Relaxed structures from a DFT study of the gas-phase protolysis ScBr3 + HCOOH → Sc(HCOO)Br2 + HBr

They can include metastable forms and fragments. Learned potentials proposed many of the starting structures.

A free molecule (2 Br, 1 C, 1 H, 2 O and 1 Sc atoms, singlet), relaxed in ωB97X-D3(BJ):
7
pbc="F F F"
Sc 0.658 0.26 0.72
Br 2.962 -0.482 0.587
Br -0.075 1.638 2.575
O -0.758 -1.106 0.019
C -0.913 -0.365 -1.001
H -1.634 -0.65 -1.788
O -0.238 0.705 -1.113

The reactants' complex (3 Br, 1 C, 2 H, 2 O and 1 Sc atoms, singlet), relaxed in ωB97X-D3(BJ):
9
pbc="F F F"
Sc 0.843 0.069 1.305
Br 1.104 2.249 2.334
Br 2.718 -1.465 1.399
Br -1.369 -1.005 1.738
O 0.478 0.409 -0.736
C -0.39 0.21 -1.59
H -0.233 0.529 -2.634
O -1.529 -0.364 -1.389
H -1.624 -0.632 -0.427
